Relaxed structures: Fd-3m LaNi2(110) on R3m InSe(0001)

3 cells of LaNi2(110) on 8 of InSe(0001), with [001] along [10-10]; the film is strained by +4.2% and −4.3% in the plane and +0.5% along its normal. The learned potential PET-MAD placed the film on the substrate, for up to three pairs of terminations. DFT then relaxed up to 6 Å on each side of the interface, with the rest of the substrate held and the rest of the film rigid, and the same atoms of each slab alone.

The interface (48 In, 30 La, 60 Ni and 48 Se atoms), relaxed in r2SCAN+rVV10:
186
Lattice="0 6.9663 0 -16.088 0 0 0 0 50.4" pbc="T T F"
Se -16.083 0.006 7.211
Se -12.061 0.006 7.211
Se -8.039 0.006 7.211
Se -4.017 0.006 7.211
Se -14.072 3.489 7.211
Se -10.05 3.489 7.211
Se -6.028 3.489 7.211
Se -2.006 3.489 7.211
In -16.083 2.328 8.484
In -12.061 2.328 8.484
In -8.039 2.328 8.484
In -4.017 2.328 8.484
In -14.072 5.812 8.484
In -10.05 5.812 8.484
In -6.028 5.812 8.484
In -2.006 5.812 8.484
In -12.066 2.322 11.279
In -8.044 2.322 11.279
In -4.022 2.322 11.279
In 0 2.322 11.279
In -14.077 5.805 11.279
In -10.055 5.805 11.279
In -6.033 5.805 11.279
In -2.011 5.805 11.279
Se -12.066 0 12.55
Se -8.044 0 12.55
Se -4.022 0 12.55
Se 0 0 12.55
Se -14.077 3.483 12.55
Se -10.055 3.483 12.55
Se -6.033 3.483 12.55
Se -2.011 3.483 12.55
Se -12.066 2.322 15.654
Se -8.044 2.322 15.654
Se -4.022 2.322 15.654
Se 0 2.322 15.654
Se -14.077 5.805 15.654
Se -10.055 5.805 15.654
Se -6.033 5.805 15.654
Se -2.011 5.805 15.654
In -14.077 1.161 16.924
In -10.055 1.161 16.924
In -6.033 1.161 16.924
In -2.011 1.161 16.924
In -12.066 4.644 16.924
In -8.044 4.644 16.924
In -4.022 4.644 16.924
In 0 4.644 16.924
In -14.077 1.161 19.712
In -10.055 1.161 19.712
In -6.033 1.161 19.712
In -2.011 1.161 19.712
In -12.066 4.644 19.712
In -8.044 4.644 19.712
In -4.022 4.644 19.712
In 0 4.644 19.712
Se -12.066 2.322 20.982
Se -8.044 2.322 20.982
Se -4.022 2.322 20.982
Se 0 2.322 20.982
Se -14.077 5.805 20.982
Se -10.055 5.805 20.982
Se -6.033 5.805 20.982
Se -2.011 5.805 20.982
Se -14.077 1.161 24.087
Se -10.055 1.161 24.087
Se -6.033 1.161 24.087
Se -2.011 1.161 24.087
Se -12.066 4.644 24.087
Se -8.044 4.644 24.087
Se -4.022 4.644 24.087
Se 0 4.644 24.087
In -14.06 3.497 25.283
In -10.072 3.498 25.285
In -6.024 3.476 25.34
In -2.02 3.476 25.341
In -16.068 6.959 25.406
In -8.064 6.958 25.402
In -4.023 6.952 25.388
In -12.067 0.068 25.479
In -15.088 0.542 28.036
In -9.004 0.531 28.045
In -14.134 3.266 28.048
In -9.959 3.251 28.049
In -12.051 5.568 28.002
In -6.187 3.326 28.202
In -1.819 3.327 28.201
In -4.004 6.834 28.227
Se -6.668 0.998 29.478
Se -1.33 1.004 29.485
Se -15.982 4.57 29.628
Se -8.113 4.567 29.627
Se -4.003 4.237 29.712
Se -12.044 2.845 29.869
Se -13.628 6.583 30.289
Se -10.463 6.58 30.296
La -3.999 1.301 30.998
La -14.866 2.116 31.266
La -9.223 2.114 31.271
Ni -12.044 1.086 31.416
Ni -6.676 1.342 31.746
Ni -14.873 5.249 31.685
Ni -9.215 5.244 31.687
Ni -1.325 1.347 31.752
Ni -4.001 5.202 31.787
La -6.476 4.173 32.369
La -1.525 4.173 32.371
La -12.045 4.328 32.431
Ni -13.49 6.841 32.907
Ni -10.598 6.84 32.908
Ni -7.963 6.792 33.037
Ni -5.367 6.781 33.017
Ni -2.634 6.781 33.017
Ni -0.038 6.792 33.038
Ni -12.044 1.738 33.91
Ni -6.702 1.797 34.065
Ni -1.3 1.797 34.068
Ni -14.758 5.015 34.059
Ni -9.332 5.014 34.059
Ni -4.001 5.106 34.171
La -4.001 1.292 34.84
La -14.701 1.16 34.966
La -9.388 1.157 34.969
Ni -13.309 3.505 35.261
Ni -10.779 3.504 35.261
Ni -7.968 3.517 35.286
Ni -5.429 3.548 35.341
Ni -2.573 3.549 35.342
Ni -0.033 3.518 35.287
La -12.046 6.112 35.291
La -6.699 6.119 35.354
La -1.302 6.12 35.355
Ni -12.044 1.718 36.567
Ni -6.682 1.727 36.615
Ni -1.319 1.727 36.616
Ni -14.708 5.235 36.584
Ni -9.381 5.235 36.584
Ni -4.001 5.254 36.616
La -14.724 2.595 37.861
La -9.361 2.595 37.861
La -3.998 2.595 37.861
La -12.041 4.291 37.861
La -6.679 4.291 37.861
La -1.316 4.291 37.861
Ni -16.067 6.933 37.861
Ni -13.379 6.924 37.861
Ni -10.705 6.933 37.861
Ni -8.017 6.924 37.861
Ni -5.342 6.933 37.861
Ni -2.654 6.924 37.861
Ni -12.04 1.74 39.154
Ni -6.677 1.74 39.154
Ni -1.315 1.74 39.154
Ni -14.721 5.149 39.151
Ni -9.358 5.149 39.151
Ni -3.996 5.149 39.151
La -14.715 0.838 40.357
La -9.352 0.838 40.357
La -3.99 0.838 40.357
La -12.033 6.042 40.358
La -6.67 6.042 40.358
La -1.308 6.042 40.358
Ni -16.062 3.442 40.561
Ni -13.382 3.446 40.561
Ni -10.699 3.442 40.561
Ni -8.02 3.446 40.561
Ni -5.336 3.442 40.561
Ni -2.657 3.446 40.561
Ni -12.037 1.82 41.782
Ni -6.674 1.82 41.782
Ni -1.312 1.82 41.782
Ni -14.719 5.065 41.786
Ni -9.356 5.065 41.786
Ni -3.993 5.065 41.786
Ni -16.066 6.926 42.725
Ni -13.379 6.921 42.722
Ni -10.703 6.926 42.725
Ni -8.016 6.921 42.722
Ni -5.34 6.926 42.725
Ni -2.653 6.921 42.722
La -14.712 2.322 43.194
La -9.349 2.322 43.194
La -3.987 2.322 43.194
La -12.029 4.571 43.209
La -6.666 4.571 43.209
La -1.304 4.571 43.209

The strained slab of Fd-3m LaNi2(110) alone (30 La and 60 Ni atoms), relaxed in r2SCAN+rVV10:
90
Lattice="0 6.9663 0 -16.088 0 0 0 0 25.6" pbc="T T F"
La -9.36 1.389 6.391
La -1.305 5.608 6.427
Ni -14.975 5.438 7.634
Ni -3.744 5.436 7.638
Ni -11.76 1.584 7.656
Ni -6.96 1.584 7.655
Ni -1.315 2.246 7.67
Ni -9.36 4.7 7.671
La -14.88 2.637 8.029
La -3.841 2.639 8.025
La -11.909 4.423 7.975
La -6.813 4.424 7.976
Ni -2.555 0.282 8.52
Ni -0.079 0.281 8.524
Ni -10.586 6.705 8.478
Ni -8.137 6.706 8.478
Ni -13.386 0.041 8.626
Ni -5.337 0.04 8.627
La -9.362 2.03 9.765
La -1.32 5.037 9.83
Ni -12.248 1.907 9.889
Ni -6.477 1.906 9.89
Ni -14.532 5.155 9.889
Ni -4.195 5.154 9.89
Ni -1.32 1.869 9.975
Ni -9.362 5.152 9.97
La -11.78 6.347 11.039
La -6.945 6.347 11.04
La -14.961 0.699 11.059
La -3.765 0.699 11.057
Ni -13.385 3.53 11.084
Ni -5.341 3.529 11.086
Ni -15.852 3.401 11.151
Ni -2.874 3.401 11.151
Ni -10.915 3.631 11.153
Ni -7.81 3.631 11.154
Ni -12.092 1.795 12.401
Ni -6.636 1.795 12.401
Ni -1.32 1.757 12.422
Ni -14.682 5.238 12.403
Ni -4.044 5.239 12.403
Ni -9.364 5.271 12.425
Ni -16.069 0.036 13.627
Ni -13.38 0.027 13.627
Ni -10.706 0.036 13.627
Ni -8.018 0.027 13.627
Ni -5.343 0.036 13.627
Ni -2.655 0.027 13.627
La -14.725 2.665 13.627
La -9.362 2.665 13.627
La -4 2.665 13.627
La -12.043 4.361 13.627
La -6.68 4.361 13.627
La -1.317 4.361 13.627
Ni -12.041 1.81 14.92
Ni -6.679 1.81 14.92
Ni -1.316 1.81 14.92
Ni -14.722 5.219 14.917
Ni -9.359 5.219 14.917
Ni -3.997 5.219 14.917
La -14.716 0.908 16.124
La -9.353 0.908 16.124
La -3.991 0.908 16.124
La -12.034 6.111 16.125
La -6.672 6.111 16.125
La -1.309 6.111 16.125
Ni -16.063 3.512 16.328
Ni -13.383 3.515 16.328
Ni -10.7 3.512 16.328
Ni -8.021 3.515 16.328
Ni -5.338 3.512 16.328
Ni -2.658 3.515 16.328
Ni -12.038 1.89 17.548
Ni -6.676 1.89 17.548
Ni -1.313 1.89 17.548
Ni -14.72 5.135 17.553
Ni -9.357 5.135 17.553
Ni -3.995 5.135 17.553
Ni -16.067 0.029 18.491
Ni -13.38 0.024 18.489
Ni -10.704 0.029 18.491
Ni -8.017 0.024 18.489
Ni -5.342 0.029 18.491
Ni -2.654 0.024 18.489
La -14.713 2.392 18.961
La -9.351 2.392 18.961
La -3.988 2.392 18.961
La -12.03 4.641 18.976
La -6.668 4.641 18.976
La -1.305 4.641 18.976
